Relaxed structures: C2/m NbSb2(001) on P42/mnm IrO2(100)

3 cells of NbSb2(001) on 4 of IrO2(100), with [1-10] along [01-1]; the film is strained by +0.6% and −0.2% in the plane and −0.1% along its normal. The learned potential PET-MAD placed the film on the substrate, for up to three pairs of terminations. DFT then relaxed up to 6 Å on each side of the interface, with the rest of the substrate held and the rest of the film rigid, and the same atoms of each slab alone.

The interface (24 Ir, 12 Nb, 48 O and 24 Sb atoms), relaxed in r2SCAN+rVV10:
108
Lattice="3.1588 4.4701 0 -9.4765 4.4701 0 0 0 40.32" pbc="T T F"
O -3.161 1.662 6.672
O -0.002 1.662 6.672
O -6.32 6.132 6.672
O -3.161 6.132 6.672
Ir -1.583 2.199 7.674
Ir -7.901 6.669 7.674
Ir -4.742 6.669 7.674
Ir -1.583 6.669 7.674
O -6.321 3.123 8.524
O -3.162 3.123 8.524
O -0.003 3.123 8.524
O -6.321 7.593 8.524
O -1.579 0.891 9.073
O -7.897 5.361 9.073
O -4.738 5.361 9.073
O -1.579 5.361 9.073
Ir 0 0.009 9.916
Ir -6.317 4.479 9.916
Ir -3.158 4.479 9.916
Ir 0 4.479 9.916
O -4.738 3.613 10.787
O -1.579 3.613 10.787
O 1.58 3.613 10.787
O -4.738 8.083 10.787
O 0 1.378 11.307
O -6.318 5.848 11.307
O -3.159 5.848 11.307
O 0 5.848 11.307
Ir -4.738 2.235 12.174
Ir -1.579 2.235 12.174
Ir 1.579 2.235 12.174
Ir -4.738 6.705 12.174
O -6.318 3.09 13.029
O -3.159 3.09 13.029
O 0 3.09 13.029
O -6.318 7.56 13.029
O -1.579 0.855 13.554
O -7.897 5.325 13.554
O -4.738 5.325 13.554
O -1.579 5.325 13.554
Ir -6.317 4.46 14.408
Ir -3.158 4.472 14.409
Ir 0.002 4.473 14.412
Ir -6.32 8.93 14.41
O -4.737 3.594 15.231
O -1.577 3.613 15.235
O 1.575 3.58 15.237
O -4.734 8.027 15.216
O -0.007 1.349 15.821
O -6.327 5.784 15.838
O -3.146 5.803 15.832
O 0.011 5.852 15.817
Ir -4.727 2.262 16.645
Ir -1.566 2.293 16.639
Ir 1.569 2.229 16.654
Ir -4.746 6.696 16.65
O -6.319 3.117 17.425
O -3.161 3.243 17.426
O 0.005 3.21 17.409
O -6.323 7.634 17.365
O -1.532 1.026 18.102
O -7.913 5.418 18.177
O -1.53 5.541 18.201
O -4.815 5.545 18.352
Ir -0.001 0.015 18.853
Ir -6.388 4.407 18.953
Ir -3.102 4.581 18.995
Ir 0.073 4.635 18.997
O 1.609 3.398 19.484
O -1.542 3.508 19.614
O -4.668 3.646 19.886
O -4.853 7.764 19.875
Nb -4.989 5.775 20.527
Nb -2.949 2.607 20.753
Nb 1.85 4.517 21.064
Sb -2.239 5.701 21.546
Sb -0.171 2.577 21.671
Sb -7.291 4.4 21.69
Sb -6.672 7.004 23.017
Sb -4.623 4.011 23.126
Sb 0.523 5.513 23.31
Nb 0.291 0.753 23.724
Nb -1.844 3.751 23.679
Nb -3.876 6.758 23.66
Sb -0.023 2.776 25.685
Sb -7.394 4.266 25.685
Sb -2.129 5.756 25.685
Sb -3.061 2.913 26.19
Sb 2.204 4.403 26.19
Sb -5.167 5.893 26.19
Nb -1.263 1.94 28.175
Nb -3.369 4.92 28.175
Nb -5.475 7.9 28.175
Sb -5.766 3.208 28.757
Sb -0.501 4.698 28.757
Sb -7.872 6.188 28.757
Sb -2.848 3.049 30.384
Sb 2.417 4.539 30.384
Sb -4.954 6.029 30.384
Nb 0.02 2.839 30.935
Nb -7.35 4.33 30.935
Nb -2.085 5.82 30.935
Sb -5.481 3.422 32.918
Sb -0.216 4.912 32.918
Sb -7.587 6.402 32.918
Sb -0.939 2.159 33.618
Sb -3.045 5.139 33.618
Sb -5.151 8.119 33.618

The strained slab of C2/m NbSb2(001) alone (12 Nb and 24 Sb atoms), relaxed in r2SCAN+rVV10:
36
Lattice="3.1588 4.4701 0 -9.4765 4.4701 0 0 0 25.6" pbc="T T F"
Sb -0.123 2.942 6.583
Sb -7.493 4.432 6.583
Sb -2.229 5.922 6.584
Nb -2.933 3.192 6.652
Nb 2.332 4.682 6.652
Nb -5.039 6.172 6.652
Sb -4.724 4.163 8.565
Sb 0.541 5.653 8.565
Sb -6.83 7.143 8.565
Nb 0.255 0.98 8.993
Nb -1.851 3.96 8.993
Nb -3.957 6.94 8.993
Sb -0.047 2.982 11.047
Sb -7.418 4.472 11.047
Sb -2.153 5.962 11.047
Sb -3.084 3.118 11.552
Sb 2.18 4.608 11.552
Sb -5.19 6.098 11.552
Nb -1.287 2.145 13.537
Nb -3.393 5.125 13.537
Nb -5.499 8.105 13.537
Sb -5.79 3.414 14.119
Sb -0.525 4.904 14.119
Sb -7.896 6.394 14.119
Sb -2.872 3.255 15.746
Sb 2.393 4.745 15.746
Sb -4.977 6.235 15.746
Nb -0.003 3.045 16.297
Nb -7.374 4.535 16.297
Nb -2.109 6.025 16.297
Sb -5.504 3.627 18.28
Sb -0.24 5.117 18.28
Sb -7.61 6.607 18.28
Sb -0.963 2.364 18.98
Sb -3.069 5.344 18.98
Sb -5.175 8.325 18.98
